Relaxed point defects in YCuTeO (P4/nmm)

Each is one defect in a periodic cell, named by the atoms that it adds and removes. Nearby atoms may have rearranged, and its site needn't be the most stable one. Unless it was free, the lattice is the bulk crystal's, which may come from another functional.

One Te vacancy (Cu16O16Te15Y16, charge +2), relaxed in r2SCAN:
63
Lattice="-7.9638 -7.9638 0 7.9638 -7.9638 0 0 -7.9638 9.3883" pbc="T T T"
O -0.99 -14.934 0.014
O -2.974 -12.94 0.037
O 0.996 -12.944 0.014
O -0.992 -10.963 0.031
O 2.993 -10.963 0.034
O -4.971 -10.938 0.036
O -6.967 -8.957 0.017
O -2.994 -8.964 0.031
O 4.99 -8.963 0.034
O -4.976 -6.969 0.017
O -2.995 -4.973 0.032
O -0.993 -2.975 0.034
Y 0.994 -14.931 1.085
Y 4.977 -10.951 1.133
Y -2.985 -10.95 1.134
Y 0.994 -10.938 1.059
Y -2.97 -6.968 1.056
Y 0.995 -6.968 1.066
Y 4.964 -6.97 1.058
Y 0.993 -2.999 1.061
Te -1.05 -16.975 2.957
Te -4.986 -12.953 2.961
Te -1.052 -12.885 2.959
Te 3.041 -12.894 2.955
Te -4.923 -9.005 2.955
Te -0.979 -8.944 2.953
Te 2.982 -8.947 2.957
Te -0.976 -4.99 2.958
Cu 0.998 -17.79 4.189
Cu -1.893 -14.935 4.192
Cu 3.871 -14.935 4.199
Cu 0.999 -12.067 4.188
Cu -4.698 -14.934 4.722
Cu 5.053 -12.831 4.728
Cu -6.967 -12.685 4.702
Cu 0.998 -9.217 4.698
Cu -2.914 -9.068 4.727
Cu 4.908 -9.068 4.748
Cu -1.25 -6.97 4.726
Cu -3.057 -12.832 4.75
Cu -4.877 -11.019 4.754
Cu 6.873 -11.017 4.755
Cu -1.092 -10.879 4.758
Cu 3.089 -10.882 4.755
Te 1.004 -6.97 6.295
Te 0.998 -18.735 6.529
Te -2.783 -14.934 6.547
Te 4.787 -14.933 6.539
Te 0.995 -11.132 6.528
Te 4.979 -10.954 6.527
Te -2.986 -10.944 6.525
Y -0.985 -20.913 8.345
Y -4.981 -16.916 8.345
Y -4.98 -12.949 8.345
Y -0.983 -8.955 8.344
Y -1.03 -16.963 8.377
Y 3.032 -16.966 8.381
Y -1.031 -12.9 8.379
Y 3.031 -12.898 8.384
O 0.998 -16.906 9.357
O -0.974 -14.932 9.357
O 2.972 -14.933 9.364
O 0.997 -12.957 9.359

One Te vacancy (Cu16O16Te15Y16, charge -2), loosely relaxed in r2SCAN:
63
Lattice="-7.9638 -7.9638 0 7.9638 -7.9638 0 0 -7.9638 9.3883" pbc="T T T"
Y 0.997 -6.972 0.943
Y -2.988 -10.957 1.017
Y 0.997 -10.927 0.999
Y 4.978 -10.945 1.02
Y -3.031 -6.97 1.041
Y 5.021 -6.969 1.03
Y 0.997 -3.012 1.001
Y 0.994 -14.932 1.112
Te -4.987 -12.947 2.847
Te -0.982 -8.964 2.835
Te 2.982 -8.959 2.843
Te -0.984 -4.976 2.84
Te -1 -16.882 2.966
Te -1.007 -12.98 2.962
Te 2.978 -12.997 2.978
Te -4.989 -8.905 2.966
Cu -0.867 -6.973 4.503
Cu 3.004 -6.972 4.533
Cu -2.987 -12.983 4.648
Cu 4.965 -12.95 4.631
Cu -4.917 -10.988 4.586
Cu 6.9 -11.002 4.608
Cu -1.061 -10.899 4.609
Cu 3.045 -10.904 4.59
Cu -2.997 -8.958 4.622
Cu 0.993 -9.019 4.611
Cu 4.975 -8.922 4.644
Cu 0.988 -4.914 4.617
Cu -0.993 -14.931 5.194
Cu 2.971 -14.9 5.409
Cu 0.967 -16.085 5.982
Cu 0.956 -13.759 5.981
Te 0.994 -18.731 6.265
Te 0.994 -11.123 6.273
Te 1.031 -6.969 6.332
Te -3.206 -14.939 6.449
Te 5.287 -14.937 6.384
Te -2.995 -10.955 6.39
Te 4.968 -10.95 6.389
Y -1.023 -16.884 8.2
Y 3.016 -16.885 8.2
Y -1.023 -12.983 8.201
Y 3.015 -12.982 8.197
Y -0.974 -20.899 8.288
Y -4.986 -16.931 8.301
Y -4.985 -12.935 8.3
Y -0.973 -8.97 8.292
O -0.988 -18.894 9.311
O 2.987 -18.89 9.318
O -3.006 -16.923 9.332
O 0.997 -16.9 9.252
O 4.999 -16.916 9.314
O -1.004 -14.933 9.292
O 3.007 -14.933 9.296
O 0.998 -12.969 9.254
O -3.006 -12.942 9.334
O 4.999 -12.95 9.312
O -0.988 -10.974 9.313
O 2.985 -10.978 9.316
O -0.955 -22.897 9.362
O 0.996 -20.897 9.357
O -5.01 -14.932 9.371
O 0.996 -8.967 9.36

One Te vacancy (Cu16O16Te15Y16, charge +1, atomic moments summing to 0.6 μB), relaxed in r2SCAN:
63
Lattice="-7.9638 -7.9638 0 7.9638 -7.9638 0 0 -7.9638 9.3883" pbc="T T T"
O -0.986 -14.932 0.016
O -2.975 -12.937 0.041
O 0.994 -12.947 0.022
O -0.996 -10.962 0.038
O 2.996 -10.964 0.042
O -4.967 -10.938 0.043
O -6.97 -8.955 0.022
O -2.997 -8.967 0.036
O 4.989 -8.964 0.041
O -4.983 -6.969 0.019
O -2.997 -4.97 0.036
O -0.996 -2.976 0.039
Y 0.991 -14.933 1.098
Y 4.976 -10.952 1.149
Y -2.988 -10.948 1.149
Y 0.991 -10.941 1.07
Y -2.979 -6.969 1.058
Y 0.993 -6.968 1.088
Y 4.967 -6.968 1.065
Y 0.991 -2.996 1.07
Te -1.039 -16.965 2.966
Te -4.974 -12.952 2.968
Te -1.037 -12.896 2.966
Te 3.033 -12.907 2.959
Te -4.931 -8.994 2.96
Te 2.992 -8.951 2.967
Te -0.984 -8.946 2.965
Te -0.984 -4.991 2.966
Cu 0.999 -17.953 4.097
Cu -2.056 -14.929 4.103
Cu 4.051 -14.93 4.102
Cu 1.002 -11.918 4.101
Cu -4.668 -14.933 4.717
Cu -3.038 -12.792 4.742
Cu 5.037 -12.79 4.725
Cu -6.96 -12.627 4.672
Cu 3.124 -10.899 4.747
Cu 1.005 -9.28 4.668
Cu -2.925 -9.109 4.724
Cu 4.927 -9.105 4.744
Cu -1.296 -6.967 4.727
Cu -4.843 -11.005 4.751
Cu 6.847 -11.008 4.76
Cu -1.116 -10.896 4.758
Te 1.001 -6.97 6.269
Te 0.997 -18.706 6.543
Te 4.747 -14.932 6.549
Te 0.998 -11.16 6.543
Te -2.759 -14.931 6.553
Te 4.979 -10.952 6.559
Te -2.985 -10.944 6.558
Y -0.985 -20.91 8.352
Y -1.03 -16.96 8.391
Y 3.027 -16.965 8.396
Y -4.985 -16.917 8.353
Y -4.985 -12.948 8.352
Y -1.03 -12.903 8.391
Y 3.027 -12.899 8.395
Y -0.985 -8.954 8.353
O 0.995 -16.899 9.376
O -0.964 -14.932 9.374
O 2.966 -14.932 9.379
O 0.995 -12.965 9.377

One Te vacancy (Cu16O16Te15Y16, charge -1, atomic moments summing to 0.5 μB), loosely relaxed in r2SCAN:
63
Lattice="-7.9638 -7.9638 0 7.9638 -7.9638 0 0 -7.9638 9.3883" pbc="T T T"
Y 0.993 -10.948 1.028
Y 0.993 -6.97 0.967
Y 5.015 -6.969 1.035
Y 0.993 -2.991 1.028
Y 0.992 -14.932 1.077
Y -2.98 -10.958 1.054
Y 4.984 -10.946 1.056
Y -3.015 -6.97 1.054
Te -4.984 -12.953 2.879
Te -0.988 -8.949 2.872
Te 2.98 -8.944 2.876
Te -0.992 -4.989 2.871
Te -0.983 -16.887 2.959
Te -0.988 -12.976 2.963
Te 2.96 -12.997 2.98
Te -5.003 -8.9 2.978
Cu -2.98 -12.958 4.642
Cu -6.982 -12.869 4.642
Cu 4.975 -12.948 4.628
Cu -4.911 -10.984 4.595
Cu 6.895 -10.992 4.617
Cu -1.069 -10.912 4.619
Cu 3.052 -10.91 4.598
Cu -2.986 -8.953 4.627
Cu 0.983 -9.024 4.639
Cu 4.985 -8.947 4.638
Cu -0.974 -6.971 4.623
Cu 3.041 -6.97 4.62
Cu -0.948 -14.931 4.91
Cu 2.95 -14.928 4.944
Cu 0.998 -16.109 5.835
Cu 0.996 -13.739 5.826
Te 0.998 -18.724 6.293
Te 0.995 -11.134 6.294
Te 1.021 -6.97 6.347
Te -3.037 -14.936 6.438
Te 5.073 -14.932 6.419
Te -2.998 -10.954 6.411
Te 4.966 -10.952 6.41
Y -1.013 -16.916 8.241
Y 3.008 -16.916 8.24
Y -1.013 -12.952 8.242
Y 3.007 -12.952 8.24
Y -0.99 -20.901 8.287
Y -4.969 -16.93 8.301
Y -4.97 -12.936 8.297
Y -0.99 -8.966 8.287
O 0.998 -20.899 9.341
O -0.991 -18.91 9.335
O 2.99 -18.904 9.345
O 0.996 -16.914 9.286
O 4.988 -16.924 9.337
O -0.994 -14.934 9.29
O 2.992 -14.934 9.301
O 6.996 -14.933 9.346
O 0.996 -12.952 9.287
O 4.987 -12.942 9.335
O -0.991 -10.957 9.337
O 2.99 -10.963 9.345
O 0.997 -8.965 9.344
O -2.993 -16.927 9.354
O -4.989 -14.932 9.357
O -2.994 -12.939 9.354

One Te vacancy (Cu16O16Te15Y16, charge -3, atomic moments summing to 0.5 μB), loosely relaxed in r2SCAN:
63
Lattice="-7.9638 -7.9638 0 7.9638 -7.9638 0 0 -7.9638 9.3883" pbc="T T T"
Y -2.996 -10.954 0.993
Y 1.002 -10.955 1.021
Y 4.971 -10.951 0.996
Y -3.036 -6.97 1.033
Y 1.005 -6.968 0.998
Y 5.027 -6.97 1.017
Y 1.002 -2.984 1.021
Y 0.997 -14.933 1.101
Te -1.006 -16.912 2.912
Te -1.01 -12.955 2.909
Te -4.965 -12.942 2.863
Te 2.992 -12.948 2.904
Te -0.994 -8.976 2.854
Te 2.999 -8.963 2.863
Te -4.971 -8.947 2.9
Te -0.996 -4.963 2.859
Cu -0.887 -6.97 4.512
Cu -4.911 -10.981 4.608
Cu 6.889 -10.986 4.607
Cu -1.079 -10.921 4.605
Cu 3.051 -10.917 4.614
Cu -3.038 -8.974 4.64
Cu 0.999 -9.027 4.594
Cu 3.02 -6.97 4.556
Cu 1 -4.909 4.596
Cu -2.951 -16.884 4.653
Cu -2.955 -12.983 4.655
Cu 4.919 -12.932 4.65
Cu -0.921 -14.933 5.047
Cu 2.918 -14.905 5.367
Cu 0.946 -16.053 6.103
Cu 0.934 -13.787 6.087
Te 0.99 -18.692 6.243
Te 0.984 -11.16 6.25
Te 1.031 -6.966 6.321
Te -3.141 -14.935 6.436
Te 5.235 -14.938 6.376
Te -2.995 -10.964 6.405
Te 4.972 -10.939 6.402
Y -0.968 -16.866 8.236
Y 2.964 -16.865 8.212
Y -0.971 -13.002 8.235
Y 2.964 -13.003 8.207
Y -0.978 -20.897 8.275
Y -4.982 -16.929 8.271
Y -4.983 -12.938 8.273
Y -0.978 -8.971 8.278
O -0.953 -22.897 9.342
O 0.997 -20.905 9.333
O -0.984 -18.902 9.303
O 2.981 -18.896 9.295
O -3.005 -16.918 9.305
O 4.992 -16.916 9.296
O -5.009 -14.933 9.348
O 3.002 -14.932 9.342
O 4.991 -12.952 9.292
O -3.005 -12.95 9.305
O -0.983 -10.967 9.303
O 2.98 -10.972 9.291
O 0.997 -8.959 9.334
O 1.001 -16.92 9.362
O -1 -14.933 9.355
O 1.001 -12.946 9.356

One interstitial O atom (Cu16O17Te16Y16, charge -2), loosely relaxed in r2SCAN:
65
Lattice="-7.9638 -7.9638 0 7.9638 -7.9638 0 0 -7.9638 9.3883" pbc="T T T"
O -0.979 -14.927 0.024
O 1.074 -12.905 0.031
O -6.89 -8.978 0.03
O -3.047 -8.984 0.008
O -3.048 -4.939 0.017
O -0.982 -10.944 0.067
O -0.984 -2.98 0.069
Y -3.194 -6.966 1.022
Y 1 -6.964 1.027
Y 4.972 -6.965 1.041
Y 1.241 -14.926 1.059
Y -3.036 -10.955 1.069
Y 1.051 -10.928 1.086
Y 4.927 -10.932 1.076
Y 1.052 -2.991 1.085
O -4.941 -7.055 2.189
Te -4.98 -13.09 2.829
Te -0.974 -16.907 2.897
Te -0.984 -12.94 2.89
Te -1.017 -8.935 2.875
Te 2.986 -8.786 2.923
Te -1.015 -4.987 2.873
Te 2.967 -12.367 3.367
Te -4.993 -9.639 3.449
Cu 3.019 -15.02 4.264
Cu -2.951 -16.853 4.633
Cu -0.985 -14.926 4.644
Cu -2.936 -13.035 4.605
Cu 6.964 -10.951 4.579
Cu -0.997 -10.929 4.584
Cu 0.943 -8.879 4.62
Cu -0.987 -6.968 4.641
Cu 0.935 -5.076 4.601
Cu 0.871 -16.799 4.714
Cu 5.077 -13.083 4.661
Cu 0.849 -13.006 4.725
Cu -2.88 -8.809 4.675
Cu -4.972 -14.759 4.907
Cu 2.972 -10.399 5.047
Cu -4.985 -11.639 5.094
Te 0.881 -18.985 6.448
Te -2.88 -14.932 6.431
Te 1.015 -14.914 6.446
Te -2.889 -11.008 6.443
Te 5.08 -10.917 6.442
Te 0.908 -6.971 6.436
Te 4.982 -14.926 6.458
Te 0.878 -10.88 6.46
Y -4.972 -16.976 8.191
Y -4.971 -12.875 8.197
Y 2.996 -16.908 8.258
Y 2.996 -12.946 8.257
Y -0.941 -20.911 8.396
Y -1.018 -16.917 8.374
Y -1.023 -12.936 8.373
Y -0.947 -8.943 8.401
O -4.971 -14.922 8.98
O 2.991 -18.872 9.332
O 2.995 -14.93 9.316
O 2.992 -10.977 9.325
O 1.016 -16.922 9.358
O 4.967 -16.923 9.368
O -0.99 -14.928 9.373
O 1.014 -12.929 9.355
O 4.969 -12.933 9.362

One interstitial Te atom (Cu16O16Te17Y16, charge -2), loosely relaxed in r2SCAN:
65
Lattice="-7.9638 -7.9638 0 7.9638 -7.9638 0 0 -7.9638 9.3883" pbc="T T T"
Y 1.041 -14.886 0.899
Y 1.042 -11.003 0.898
Y 4.915 -11.011 0.889
Y -3.048 -6.914 0.89
Y -2.997 -10.962 1.032
Y 0.997 -6.966 1.034
Y 4.965 -6.963 1.032
Y 0.995 -2.997 1.035
Te 2.978 -12.942 2.162
Te -0.992 -16.916 2.796
Te -0.989 -8.974 2.793
Te -1.124 -4.982 2.839
Te -4.99 -12.937 2.915
Te -0.879 -12.944 2.854
Te 2.994 -9.079 2.869
Te -4.971 -8.847 2.863
Cu 0.975 -17.037 4.523
Cu -2.957 -16.801 4.521
Cu -1.11 -14.949 4.532
Cu -1.099 -10.936 4.532
Cu 7.092 -10.931 4.51
Cu -2.954 -9.092 4.518
Cu 0.974 -8.863 4.525
Cu -0.867 -6.996 4.509
Cu -2.913 -12.945 4.566
Cu -4.974 -10.861 4.61
Cu 2.985 -7.049 4.593
Cu 0.883 -4.982 4.585
Cu 2.995 -15.587 5.211
Te 2.997 -12.955 5.216
Cu 0.378 -12.943 5.164
Cu 5.625 -12.945 5.168
Cu 2.995 -10.321 5.206
Te 1.023 -18.948 6.341
Te -3.017 -14.906 6.34
Te -3.01 -10.988 6.341
Te 1.025 -6.949 6.339
Te -2.688 -18.63 6.434
Te 0.725 -15.191 6.443
Te 5.273 -15.22 6.433
Te 0.721 -10.693 6.454
Y -1.05 -20.909 8.213
Y -4.975 -16.986 8.218
Y 2.991 -16.867 8.215
Y -4.986 -12.946 8.181
Y -0.939 -12.944 8.216
Y 2.98 -12.943 8.287
Y -0.995 -16.928 8.368
Y -0.992 -8.964 8.365
O 0.928 -20.909 9.107
O 2.978 -18.852 9.102
O -4.986 -15.001 9.107
O -2.925 -12.945 9.096
O 2.986 -14.925 9.343
O 0.999 -12.945 9.346
O 4.964 -12.945 9.338
O 2.985 -10.964 9.346
O -1.013 -18.951 9.365
O -3.025 -16.942 9.364
O 1.023 -16.908 9.358
O 4.94 -16.911 9.362
O -0.982 -14.907 9.364
O 6.949 -14.904 9.364
O -0.983 -10.982 9.366
O 1.022 -8.982 9.362

One interstitial Te atom (Cu16O16Te17Y16, charge -1, atomic moments summing to 0.7 μB), loosely relaxed in r2SCAN:
65
Lattice="-7.9638 -7.9638 0 7.9638 -7.9638 0 0 -7.9638 9.3883" pbc="T T T"
Y 1.023 -14.905 0.911
Y 1.024 -10.985 0.91
Y 4.935 -10.989 0.907
Y -3.029 -6.937 0.908
Y -3.003 -10.969 1.02
Y 1.003 -6.959 1.025
Y 4.96 -6.956 1.021
Y 1.003 -3.002 1.025
Te 2.985 -12.939 2.217
Te -0.991 -16.918 2.804
Te -0.99 -8.973 2.803
Te -1.118 -4.982 2.839
Te -4.99 -12.938 2.924
Te -0.882 -12.946 2.852
Te 2.99 -9.076 2.867
Te -4.975 -8.849 2.859
Cu 0.972 -17.026 4.526
Cu -1.103 -14.956 4.539
Cu -1.095 -10.934 4.538
Cu 7.088 -10.928 4.518
Cu -2.957 -9.081 4.523
Cu 0.971 -8.868 4.531
Cu 5.006 -8.847 4.528
Cu -0.873 -6.999 4.518
Cu -2.912 -12.946 4.574
Cu -4.976 -10.862 4.615
Cu 2.986 -7.05 4.604
Cu 0.884 -4.981 4.601
Te 3.007 -12.944 4.962
Cu 2.99 -15.598 5.215
Cu 0.36 -12.947 5.17
Cu 5.657 -12.947 5.18
Cu 2.992 -10.294 5.222
Te 1.015 -18.933 6.35
Te -3.009 -14.913 6.348
Te -3.005 -10.98 6.347
Te 1.016 -6.958 6.349
Te 5.237 -15.182 6.439
Te 5.238 -10.714 6.443
Te 0.746 -15.172 6.453
Te 0.75 -10.725 6.456
Y -4.98 -12.946 8.128
Y -1.03 -20.909 8.225
Y -4.976 -16.966 8.231
Y 2.988 -16.887 8.231
Y -0.961 -12.945 8.233
Y 2.981 -12.945 8.243
Y -0.993 -16.925 8.348
Y -0.994 -8.964 8.349
O 0.962 -20.909 9.145
O 2.984 -18.886 9.143
O -4.98 -14.969 9.145
O -2.96 -12.945 9.142
O 2.985 -14.917 9.323
O 1.008 -12.945 9.323
O 4.955 -12.945 9.317
O 2.985 -10.973 9.322
O -1.011 -18.947 9.358
O -3.02 -16.941 9.358
O 1.02 -16.91 9.358
O 4.943 -16.912 9.36
O -0.985 -14.91 9.364
O 6.952 -14.906 9.359
O -0.985 -10.98 9.365
O 1.02 -8.98 9.358

One interstitial Y atom (Cu16O16Te16Y17, charge +3), loosely relaxed in r2SCAN:
65
Lattice="-7.9638 -7.9638 0 7.9638 -7.9638 0 0 -7.9638 9.3883" pbc="T T T"
O 0.979 -9.037 0.025
O 2.99 -7.068 0.05
O -1.039 -7.041 0.091
O 0.986 -5.057 0.085
Y 0.979 -14.966 0.806
Y 1.001 -11.039 0.947
Y -2.988 -11.062 0.999
Y 5.002 -10.986 0.979
Y -3.014 -7.027 1.033
Y 5.015 -7.041 1.008
Y 1.019 -3.046 1.009
Y 0.985 -7.073 1.112
Te 3.222 -12.879 2.789
Te -4.873 -9.212 2.8
Te 2.971 -9.103 2.837
Te -1.109 -9.038 2.874
Te -0.821 -5.045 2.883
Te -0.774 -16.776 3.025
Te -4.735 -13.114 2.987
Te -0.588 -13.069 3.104
Cu 1.357 -11.461 3.941
Cu 1.153 -18.165 4.06
Y 1.886 -14.997 4.256
Cu -2.884 -16.771 4.493
Cu 5.305 -12.95 4.567
Cu -6.797 -12.848 4.593
Cu 6.93 -11.007 4.564
Cu 0.805 -8.969 4.573
Cu -2.715 -12.923 4.662
Cu -0.959 -10.926 4.689
Cu -3.055 -9.088 4.666
Cu 2.825 -7.235 4.692
Cu -1.288 -7.119 4.679
Cu -4.729 -11.257 4.812
Cu -1.121 -14.933 4.91
Cu 3 -9.86 5.258
Cu 3.117 -12.475 5.434
Te 4.443 -14.889 6.123
Te 5.109 -10.918 6.319
Te 0.768 -7.006 6.279
Te -3.171 -14.945 6.416
Te 1.061 -18.932 6.452
Te 1.099 -11.121 6.467
Te -2.827 -10.962 6.472
Te 0.674 -15.02 6.773
Y -1.013 -20.935 8.206
Y -4.942 -12.964 8.229
Y -4.956 -16.989 8.295
Y 2.954 -16.966 8.307
Y -0.987 -9.034 8.256
Y -1.028 -16.973 8.371
Y 2.941 -13.067 8.406
Y -1.002 -13.029 8.399
O 0.994 -20.95 9.233
O 6.949 -14.981 9.227
O -1.007 -19.012 9.34
O 3.013 -18.955 9.308
O 5 -16.959 9.322
O -4.969 -14.973 9.293
O 4.995 -13.04 9.325
O 3 -11.04 9.318
O 0.999 -9.029 9.295
O -3.015 -17.004 9.383
O -2.998 -12.99 9.366
O -0.964 -10.983 9.358

One interstitial Y atom (Cu16O16Te16Y17, charge +2, atomic moments summing to 0.7 μB), loosely relaxed in r2SCAN:
65
Lattice="-7.9638 -7.9638 0 7.9638 -7.9638 0 0 -7.9638 9.3883" pbc="T T T"
O 0.983 -9.031 0.023
O 2.993 -7.067 0.062
O -1.033 -7.038 0.094
O 0.991 -5.056 0.088
Y 0.994 -14.967 0.822
Y 1.008 -11.038 0.946
Y -2.976 -11.058 1.007
Y 5.006 -10.984 0.985
Y -3.02 -7.027 1.031
Y 5.023 -7.041 1.011
Y 1.026 -3.038 1.007
Y 0.988 -7.07 1.115
Te 3.277 -12.84 2.799
Te -4.829 -9.278 2.815
Te 2.959 -9.108 2.843
Te -1.102 -9.01 2.875
Te -0.805 -5.031 2.905
Te -0.806 -16.794 3.003
Te -4.729 -13.139 3
Te -0.651 -13.026 3.076
Cu 1.342 -11.494 3.928
Cu 1.134 -18.182 4.038
Y 1.778 -15 4.113
Cu -2.88 -16.811 4.517
Cu -6.769 -12.856 4.615
Cu 5.319 -12.942 4.589
Cu 6.879 -10.962 4.559
Cu 0.791 -8.989 4.606
Cu -2.713 -12.883 4.677
Cu -0.987 -10.913 4.682
Cu -3.03 -9.094 4.69
Cu 2.827 -7.264 4.708
Cu -1.293 -7.113 4.709
Cu -4.706 -11.217 4.777
Cu -1.133 -14.922 4.878
Cu 2.993 -9.898 5.251
Cu 3.101 -12.519 5.429
Te 4.42 -14.885 6.124
Te 0.775 -7.009 6.299
Te 1.059 -18.924 6.445
Te -3.159 -14.944 6.413
Te 5.094 -10.928 6.355
Te 1.082 -11.133 6.455
Te -2.843 -10.958 6.505
Te 0.705 -15.01 6.739
Y -1.01 -20.939 8.212
Y -4.938 -12.958 8.23
Y -4.947 -16.992 8.29
Y 2.957 -16.957 8.303
Y -0.985 -9.031 8.259
Y -1.017 -16.96 8.36
Y 2.948 -13.072 8.408
Y -0.992 -13.034 8.396
O 1.002 -20.939 9.232
O 6.939 -14.981 9.232
O -1 -19.003 9.337
O 3.017 -18.949 9.309
O 5 -16.958 9.327
O -4.955 -14.973 9.281
O 4.999 -13.036 9.335
O 3.008 -11.042 9.319
O 1.009 -9.038 9.288
O -3.007 -17.002 9.378
O -2.992 -12.989 9.365
O -0.959 -10.985 9.361

One interstitial Cu atom (Cu17O16Te16Y16, charge +1), loosely relaxed in r2SCAN:
65
Lattice="-7.9638 -7.9638 0 7.9638 -7.9638 0 0 -7.9638 9.3883" pbc="T T T"
Y 1.006 -14.986 1.02
Y -2.996 -11.012 1.021
Y 0.991 -11.01 1.006
Y 4.986 -11.013 0.999
Y -2.988 -7.02 1.019
Y 1.004 -7.033 1.02
Y 4.976 -7.038 1.02
Y 1.009 -3.048 1.011
Te -0.938 -16.98 2.848
Te -1.064 -13.015 2.848
Te 2.981 -12.991 2.816
Te 2.999 -9.025 2.811
Te -0.948 -5.042 2.843
Te -4.986 -13.028 2.938
Te -4.97 -9.005 2.935
Te -1.042 -9.014 2.863
Cu -2.826 -16.843 4.532
Cu 5.115 -13.164 4.51
Cu 0.813 -13.145 4.54
Cu 0.869 -8.814 4.513
Cu -0.981 -15.012 4.628
Cu -1.092 -11.024 4.581
Cu 7.014 -11.011 4.577
Cu -0.98 -7.005 4.629
Cu 1.011 -16.97 4.661
Cu 3.013 -14.922 4.696
Cu -3.015 -13.012 4.66
Cu -5.008 -11.02 4.664
Cu -2.993 -9.008 4.667
Cu 3.011 -7.125 4.697
Cu 0.982 -5.023 4.662
Cu 2.967 -12.33 5.283
Cu 2.981 -9.722 5.272
Te 0.949 -10.995 6.255
Te 4.996 -11.02 6.265
Te 0.959 -18.965 6.399
Te -2.944 -15.002 6.406
Te 0.987 -14.985 6.403
Te 5.022 -14.987 6.407
Te -2.997 -11.017 6.389
Te 0.991 -7.02 6.407
Y -0.984 -20.973 8.292
Y -4.969 -16.959 8.308
Y -0.984 -16.975 8.289
Y 2.991 -16.993 8.258
Y -4.972 -12.991 8.258
Y -0.99 -13.007 8.283
Y 2.993 -13.025 8.315
Y -0.99 -9.015 8.283
O 1.001 -20.961 9.332
O -1.004 -18.973 9.335
O 2.989 -18.974 9.328
O -2.985 -16.988 9.339
O 1 -16.985 9.334
O 4.978 -16.987 9.327
O -4.969 -14.979 9.329
O -0.988 -14.992 9.339
O 2.994 -15.007 9.331
O 6.976 -14.995 9.34
O -2.985 -12.999 9.326
O 1 -13 9.333
O 4.978 -12.998 9.34
O -0.977 -11.011 9.325
O 2.993 -11.009 9.321
O 1.003 -9.022 9.334

O in place of one Y atom (Cu16O17Te16Y15, charge -1), relaxed in r2SCAN:
64
Lattice="-7.9638 -7.9638 0 7.9638 -7.9638 0 0 -7.9638 9.3883" pbc="T T T"
O -3.015 -12.898 0.022
O -4.966 -10.959 0.017
O -0.988 -6.965 0.008
O 2.987 -6.964 0.007
O 0.993 -4.98 0.036
O -2.958 -4.937 0.023
O -1.006 -2.991 0.013
Y -3.007 -10.908 1.028
Y 0.996 -10.936 0.977
Y 4.992 -10.912 1.022
Y -3.032 -6.962 1.023
Y 5.019 -6.959 1.03
Y 0.997 -6.973 1.055
Y 0.991 -2.92 1.055
O 1.01 -14.227 2.51
Te -0.964 -16.887 2.885
Te -0.707 -13.086 2.854
Te 2.702 -13.077 2.88
Te -4.989 -8.942 2.887
Te -4.886 -12.983 3.027
Te -1.004 -9.068 2.976
Te 3.01 -9.085 2.976
Te -1.107 -5.03 3.022
Cu -2.876 -16.959 4.642
Cu 1 -16.918 4.612
Cu -2.763 -13.069 4.619
Cu -5.016 -10.881 4.642
Cu 6.954 -10.883 4.623
Cu -0.987 -14.975 4.68
Cu 3.045 -14.998 4.665
Cu 4.762 -13.035 4.655
Cu -6.991 -12.873 4.654
Cu -0.942 -11.094 4.659
Cu 2.868 -11.109 4.675
Cu -3.075 -9.035 4.658
Cu 1.011 -8.967 4.669
Cu -0.971 -7.084 4.7
Cu 3.063 -7.09 4.68
Cu 0.931 -12.857 4.935
Te -2.97 -11.053 6.344
Te 4.914 -11.008 6.348
Te 0.969 -18.845 6.369
Te -2.924 -14.982 6.41
Te 1.028 -14.958 6.425
Te 4.973 -14.99 6.393
Te 1.036 -6.944 6.371
Te 0.971 -10.876 6.492
Y -0.957 -20.922 8.347
Y -1.008 -16.905 8.309
Y 3.013 -16.904 8.302
Y -5.017 -12.959 8.342
Y -5.043 -16.848 8.364
Y -0.995 -12.92 8.354
Y 2.992 -12.919 8.353
Y -0.926 -8.877 8.367
O 0.996 -20.67 9.182
O -4.786 -14.901 9.219
O 6.785 -14.898 9.232
O 1 -16.888 9.344
O 0.995 -9.118 9.267
O -1.033 -18.861 9.368
O 3.028 -18.86 9.359
O -2.977 -16.928 9.362
O 4.966 -16.924 9.363

O in place of one Y atom (Cu16O17Te16Y15, charge -3), loosely relaxed in r2SCAN:
64
Lattice="-7.9638 -7.9638 0 7.9638 -7.9638 0 0 -7.9638 9.3883" pbc="T T T"
O -0.945 -6.969 0.042
O -4.899 -10.97 0.081
O -0.981 -10.967 0.071
O 3.067 -10.926 0.077
O -2.911 -8.987 0.075
O 1.04 -8.966 0.05
O 3.003 -6.967 0.056
O 1.038 -4.969 0.052
O -2.912 -4.948 0.074
O -0.98 -2.966 0.071
O -2.997 -12.945 0.168
O 4.969 -8.949 0.166
O -1.019 -14.928 0.405
Y 1.038 -11.014 1.097
Y 5.028 -10.947 1.149
Y -2.962 -6.967 1.087
Y 1.016 -6.968 1.108
Y 1.036 -2.923 1.102
Y -2.937 -10.951 1.152
Y 4.985 -6.964 1.244
Te -0.852 -9.022 2.929
Te -0.871 -4.927 2.93
Te -0.976 -16.962 3.026
Te -0.989 -12.907 3.033
Te 3.011 -12.928 2.973
Te -4.935 -8.968 2.979
Te 3.015 -8.957 3.047
Te -4.965 -12.933 3.05
Cu 1.864 -14.934 4.087
Cu 5.052 -12.699 4.56
Cu -2.887 -9.192 4.563
Cu -0.806 -6.982 4.565
Cu 0.993 -17.113 4.716
Cu -0.68 -14.938 4.657
Cu 0.983 -12.755 4.717
Cu 5.005 -9.125 4.745
Cu -0.984 -18.907 4.777
Cu -4.895 -14.927 4.842
Cu -6.955 -12.916 4.773
Cu -2.977 -12.781 4.751
Cu -0.991 -10.974 4.786
Cu 3.068 -10.995 4.78
Cu -4.888 -10.896 4.787
Cu 1.036 -8.984 4.771
Te 4.838 -14.933 5.85
Te -2.789 -14.935 6.368
Te 1.05 -18.916 6.51
Te 1.05 -10.948 6.51
Te 0.986 -6.972 6.464
Te 1.094 -14.93 6.587
Te 5.031 -11.027 6.59
Te -2.931 -10.871 6.594
O 5.857 -14.925 7.538
Y -0.956 -16.968 8.391
Y -4.965 -16.88 8.415
Y 3.049 -16.932 8.425
Y -4.966 -12.982 8.415
Y -0.956 -12.895 8.392
Y 3.048 -12.927 8.428
Y -0.943 -21.118 8.575
Y -0.939 -8.738 8.577
O 1.073 -20.748 9.308
O -4.712 -14.931 9.264
O 1.074 -9.115 9.312
